Relaxed structures from a DFT study of a free-standing (100) film of 3 cation layers cut from antipolar orthorhombic (Pbca) HfO2; indexed on a 10.0 × 5.2 × 5.0 Å cell, bare

They can include metastable forms, forms that only their symmetry keeps from distorting, and reference structures, such as a clean host or a free molecule. Many lattices were held, and may come from another functional. Learned potentials proposed many of the starting structures, and made any amorphous part.

A film (6 Hf and 12 O atoms), relaxed in r2SCAN+rVV10:
18
Lattice="5.0416 0 0 0 5.2154 0 0 0 21.2" pbc="T T F"
O 0.014 1.137 7.016
O 4.477 3.728 7.379
Hf 3.866 0.156 8.237
Hf 0.749 2.51 8.173
O 1.97 0.682 8.885
O 4.478 1.808 9.404
O 2.078 3.37 9.76
O 4.596 4.491 9.937
Hf 1.369 5.039 10.736
Hf 3.8 2.883 10.992
O 2.517 1.335 11.667
O 0.027 1.327 11.771
O 2.591 4.083 12.266
O 0.106 3.838 12.352
Hf 3.947 0.355 13.148
Hf 1.369 2.282 13.145
O 3.084 1.892 14.055
O 0.53 0.828 14.184

A film (6 Hf and 12 O atoms), relaxed in r2SCAN+rVV10:
18
Lattice="5.0416 0 0 0 5.2154 0 0 0 21.2" pbc="T T F"
O 5.024 1.36 7.01
O 2.503 3.968 7.01
Hf 3.808 0.079 7.878
Hf 1.288 2.687 7.877
O 2.357 1.189 8.71
O 4.877 3.796 8.71
O 4.629 0.867 9.749
O 2.109 3.475 9.748
Hf 3.157 1.993 10.6
Hf 0.637 4.6 10.6
O 2.108 0.512 11.452
O 4.629 3.119 11.453
O 4.877 0.189 12.491
O 2.356 2.797 12.49
Hf 1.287 1.298 13.323
Hf 3.808 3.906 13.324
O 2.502 0.017 14.19
O 5.023 2.624 14.19
